Relaxed structures: I-42d SiO2(110) on R-3c GaF3(01-12)

1 cell of SiO2(110) on 1 of GaF3(01-12), with [1-1-1] along [2-1-10]; the film is strained by +4.6% and −4.7% in the plane and +0.1% along its normal. The learned potential PET-MAD placed the film on the substrate, for up to three pairs of terminations. DFT then relaxed up to 6 Å on each side of the interface, with the rest of the substrate held and the rest of the film rigid, and the same atoms of each slab alone.

The interface (36 F, 12 Ga, 22 O and 11 Si atoms), relaxed in r2SCAN+rVV10:
81
Lattice="4.8291 0 0 0 5.2051 0 0 0 53.76" pbc="T T F"
F 1.796 4.509 6.867
F 4.035 0.238 8.143
F 3.488 2.786 8.085
Ga 2.459 4.38 8.476
Ga 4.826 1.753 8.815
F 1.561 0.807 9.081
F 0.973 3.287 9.091
F 3.027 4.224 10.34
F 4.108 1.61 10.5
F 1.517 2.462 11.706
F 0.891 5.069 11.7
Ga 2.425 4.059 12.146
Ga 0.007 1.45 12.223
F 3.293 0.453 12.663
F 3.95 3.056 12.663
F 0.657 1.268 13.948
F 1.757 3.871 13.948
F 3.293 2.083 15.233
F 3.95 4.686 15.233
Ga 0 1.087 15.714
Ga 2.415 3.69 15.714
F 1.536 0.091 16.195
F 0.879 2.693 16.195
F 4.172 0.906 17.48
F 3.072 3.508 17.48
F 1.536 1.721 18.765
F 0.879 4.324 18.765
Ga 0 0.725 19.246
Ga 2.415 3.327 19.246
F 3.95 2.331 19.726
F 3.293 4.934 19.726
F 0.657 0.543 21.011
F 1.757 3.146 21.011
F 3.293 1.359 22.296
F 3.95 3.961 22.296
Ga 0.005 0.358 22.753
Ga 2.408 2.97 22.783
F 0.864 1.969 23.247
F 1.564 4.604 23.175
F 4.351 0.002 24.534
F 2.878 2.977 24.597
F 1.799 1.019 25.85
F 4.357 1.877 26.197
Ga 0.199 0.161 26.271
Ga 2.694 2.663 26.48
F 1.181 3.799 26.529
F 3.609 4.356 26.916
O 2.672 1.983 28.174
F 0.356 0.845 28.287
Si 1.592 1.45 29.184
O 1.891 0.133 30.063
O 1.109 2.694 30.101
Si 1.749 3.959 30.905
O 3.239 3.617 31.412
O 0.832 4.168 32.214
Si 4.129 4.027 32.698
O 3.697 0.267 33.286
O 3.94 2.878 33.812
Si 4.13 1.379 34.38
O 0.838 1.18 34.816
O 3.253 1.183 35.721
Si 1.715 1.379 36.157
O 1.393 2.859 36.722
O 1.399 0.258 37.274
Si 1.715 3.981 37.838
O 3.253 3.783 38.275
O 0.839 3.786 39.179
Si 4.129 3.982 39.615
O 3.807 0.257 40.18
O 3.814 2.86 40.733
Si 4.13 1.379 41.296
O 0.838 1.18 41.733
O 3.263 1.125 42.64
Si 1.716 0.985 43.068
O 1.418 4.71 43.644
O 1.365 2.111 44.172
Si 1.716 3.569 44.754
O 3.275 3.617 45.178
O 0.817 3.909 46.059
Si 4.172 4.527 46.158
O 3.715 0.569 46.88

The strained slab of I-42d SiO2(110) alone (22 O and 11 Si atoms), relaxed in r2SCAN+rVV10:
33
Lattice="4.8291 0 0 0 5.2051 0 0 0 32" pbc="T T F"
O 3.429 1.295 6.936
Si 2.143 1.142 7.716
O 1.44 4.971 8.145
O 1.359 2.326 8.472
Si 1.728 3.744 9.151
O 3.277 3.752 9.6
O 0.868 3.927 10.508
Si 4.144 4.003 10.933
O 3.778 0.258 11.522
O 3.846 2.861 12.036
Si 4.134 1.387 12.622
O 0.842 1.188 13.059
O 3.257 1.191 13.964
Si 1.719 1.387 14.4
O 1.397 2.867 14.964
O 1.404 0.266 15.517
Si 1.719 3.989 16.08
O 3.257 3.791 16.517
O 0.843 3.794 17.422
Si 4.133 3.99 17.858
O 3.811 0.265 18.422
O 3.818 2.868 18.975
Si 4.134 1.387 19.539
O 0.842 1.188 19.975
O 3.267 1.133 20.883
Si 1.72 0.993 21.311
O 1.422 4.718 21.886
O 1.369 2.119 22.415
Si 1.72 3.577 22.997
O 3.279 3.625 23.421
O 0.821 3.917 24.302
Si 4.176 4.535 24.4
O 3.719 0.577 25.122
